Relaxed structures: I4/mmm In(110) on Fd-3m LaRh2(100)

5 cells of In(110) on 2 of LaRh2(100), with [1-13] along [001]; the film is strained by +3.2% and +2.2% in the plane and −4.2% along its normal. The learned potential PET-MAD placed the film on the substrate, for up to three pairs of terminations. DFT then relaxed up to 6 Å on each side of the interface, with the rest of the substrate held and the rest of the film rigid, and the same atoms of each slab alone.

The interface (In25La14Rh28), relaxed in r2SCAN+rVV10:
67
Lattice="5.3938 5.3938 0 -5.3938 5.3938 0 0 0 35.84" pbc="T T F"
Rh -2.634 6.378 6.538
Rh 2.76 6.378 6.538
La -0.031 0.094 6.829
La -0.031 5.488 6.829
Rh 1.351 2.643 8.069
Rh -1.355 2.663 8.089
Rh 1.351 8.037 8.069
Rh -1.355 8.057 8.089
La -2.712 5.227 8.966
La 2.682 5.227 8.966
Rh -0.004 1.339 9.895
Rh 0.004 4.075 9.879
Rh -0.004 6.732 9.895
Rh 0.004 9.469 9.879
La -2.701 7.997 10.867
La 2.693 7.997 10.867
Rh -4.045 5.394 11.834
Rh -1.349 5.394 11.834
Rh 1.349 5.394 11.834
Rh 4.045 5.394 11.834
La 0 2.697 12.787
La 0 8.091 12.787
Rh -2.697 4.045 13.741
Rh 2.697 4.045 13.741
Rh -2.697 6.742 13.741
Rh 2.697 6.742 13.741
La -0.016 5.385 14.681
La 5.372 5.385 14.674
Rh 1.334 2.679 15.628
Rh 1.346 8.098 15.641
Rh -1.335 2.684 15.673
Rh -1.332 8.084 15.657
La -2.732 5.362 16.51
La 2.686 5.413 16.511
Rh 0.066 6.713 17.548
Rh 0.032 1.32 17.58
Rh 0.05 4.005 17.596
Rh 0.036 9.4 17.619
La 2.718 2.718 18.282
La 2.674 8.055 18.398
In -1.246 5.36 19.561
Rh -3.92 5.388 19.694
In 4.144 5.364 19.677
Rh 1.4 5.469 19.884
In 0.145 2.696 20.112
In 0.1 8.07 20.185
In -2.741 7.168 21.552
In 2.627 6.76 21.919
In -3.229 4.22 22.118
In 0.185 5.034 22.369
In -1.125 9.271 22.842
In -0.001 1.726 23.026
In 2.132 2.762 24.977
In -1.105 3.84 24.977
In -4.341 4.919 24.977
In 3.211 5.998 24.977
In -0.026 7.077 24.977
In -0.025 1.678 27.213
In 1.054 4.914 27.213
In -2.182 5.993 27.213
In 2.133 8.15 27.213
In -1.103 9.229 27.213
In 2.133 2.76 29.451
In -1.103 3.839 29.451
In -4.34 4.918 29.451
In 3.212 5.997 29.451
In -0.024 7.075 29.451

The strained slab of I4/mmm In(110) alone (In25), relaxed in r2SCAN+rVV10:
25
Lattice="5.3938 5.3938 0 -5.3938 5.3938 0 0 0 22.4" pbc="T T F"
In 1.948 2.765 6.519
In -1.277 3.862 6.522
In -4.554 4.964 6.523
In 3.022 6.046 6.511
In -0.217 7.087 6.496
In -0.207 1.72 8.924
In 0.889 4.953 8.891
In -2.352 6.019 8.899
In 1.937 8.196 8.881
In -1.291 9.259 8.882
In 1.984 2.805 11.218
In -1.252 3.884 11.218
In -4.489 4.962 11.218
In 3.063 6.041 11.218
In -0.174 7.12 11.218
In -0.173 1.721 13.454
In 0.906 4.957 13.454
In -2.33 6.036 13.454
In 1.985 8.193 13.454
In -1.251 9.272 13.454
In 1.985 2.803 15.691
In -1.251 3.882 15.691
In -4.487 4.961 15.691
In 3.064 6.04 15.691
In -0.172 7.119 15.691

The interface (In25La14Rh28), relaxed in r2SCAN+rVV10:
67
Lattice="5.3938 5.3938 0 -5.3938 5.3938 0 0 0 38.4" pbc="T T F"
La -0.006 2.683 7.672
La -0.006 8.077 7.672
Rh -2.695 4.1 8.54
Rh 2.699 4.1 8.54
Rh -2.698 6.669 8.55
Rh 2.696 6.669 8.55
La -0.004 5.382 9.539
La -0.004 10.775 9.539
Rh -1.351 2.69 10.359
Rh 1.351 2.692 10.358
Rh -1.351 8.084 10.359
Rh 1.351 8.086 10.358
La -2.699 5.392 11.389
La 2.695 5.392 11.389
Rh 0.001 1.346 12.288
Rh 0.001 4.036 12.292
Rh 0.001 6.74 12.288
Rh 0.001 9.43 12.292
La -2.697 2.697 13.256
La 2.697 2.697 13.256
Rh -4.045 5.394 14.21
Rh -1.349 5.394 14.21
Rh 1.349 5.394 14.21
Rh 4.045 5.394 14.21
La -0.024 2.691 15.166
La 0.023 8.105 15.172
Rh -2.67 4.069 16.143
Rh 2.654 4.058 16.095
Rh -2.707 6.734 16.074
Rh 2.704 6.747 16.139
La -0.017 0.034 17.124
La 0.011 5.382 17.088
Rh -1.382 8.088 17.88
Rh 1.399 2.651 17.973
Rh 1.304 8.177 18.008
Rh -1.294 2.677 18.09
La -2.653 5.133 19.223
La 2.63 5.941 19.24
Rh 0.233 4.113 19.83
Rh -0.203 6.825 19.843
Rh -0.279 9.521 19.779
Rh 0.348 1.388 20.084
In 2.758 2.874 20.386
In -1.278 2.805 21.641
In 1.154 8.314 21.685
In 0.045 5.49 22.137
In 4.377 5.098 22.157
In -3.7 6.497 22.472
In -1.043 7.963 24.047
In 2.356 6.232 24.092
In -2.531 4.394 24.246
In 0.653 3.269 24.27
In -1.288 2.186 26.468
In 3.027 4.343 26.468
In -0.209 5.422 26.468
In -3.446 6.501 26.468
In 0.869 8.659 26.468
In 0.87 3.259 28.704
In -2.366 4.338 28.704
In 5.185 5.417 28.704
In 1.949 6.496 28.704
In -1.287 7.574 28.704
In -1.287 2.185 30.941
In 3.028 4.342 30.941
In -0.208 5.421 30.941
In -3.445 6.5 30.941
In 0.871 8.657 30.941

The interface (In25La14Rh28), relaxed in r2SCAN+rVV10:
67
Lattice="5.3938 5.3938 0 -5.3938 5.3938 0 0 0 35.84" pbc="T T F"
Rh -2.697 4.061 6.575
Rh 2.697 4.061 6.575
Rh -2.696 6.709 6.58
Rh 2.698 6.709 6.58
La -0.008 5.398 6.957
La 5.386 5.398 6.957
Rh -1.293 2.695 8.287
Rh 1.292 2.694 8.284
Rh -1.293 8.089 8.287
Rh 1.292 8.088 8.284
La -2.702 5.391 9.173
La 2.692 5.391 9.173
Rh -0.003 1.316 10.153
Rh 0 4.071 10.157
Rh -0.003 6.71 10.153
Rh 0 9.465 10.157
La 2.695 2.696 11.078
La 2.695 8.09 11.078
Rh -4.045 5.394 12.089
Rh -1.349 5.394 12.089
Rh 1.349 5.394 12.089
Rh 4.045 5.394 12.089
La 0 2.697 13.043
La 0 8.091 13.043
Rh -2.704 4.037 13.992
Rh 2.711 4.04 14.002
Rh -2.704 6.744 13.996
Rh 2.708 6.739 14.008
La -5.371 5.387 14.869
La 0.031 5.399 14.904
Rh -1.338 2.726 15.921
Rh 1.329 2.727 15.908
Rh -1.337 8.054 15.931
Rh 1.335 8.055 15.918
La -2.688 5.372 16.691
La 2.783 5.391 16.7
Rh 0 1.336 17.782
Rh 0.004 9.433 17.796
Rh -0.002 4.044 17.897
Rh 0.027 6.724 17.895
La 2.601 2.679 18.519
La 2.671 8.072 18.566
In -4.468 5.393 19.934
In -1.465 5.396 19.997
In 1.537 5.383 19.993
In -0.144 8.057 20.325
In -0.063 2.781 20.46
In 3.215 6.963 22.116
In 3.203 3.888 22.179
In -3.674 6.779 22.597
In -0.201 5.674 22.827
In 1.089 9.098 22.812
In -0.11 0.464 24.943
In 0.969 3.7 24.943
In -2.267 4.779 24.943
In 2.048 6.936 24.943
In -1.188 8.015 24.943
In -1.187 2.616 27.18
In 3.128 4.773 27.18
In -0.109 5.852 27.18
In -3.345 6.931 27.18
In 0.97 9.088 27.18
In -0.108 0.462 29.417
In 0.97 3.699 29.417
In -2.266 4.777 29.417
In 2.049 6.935 29.417
In -1.187 8.014 29.417
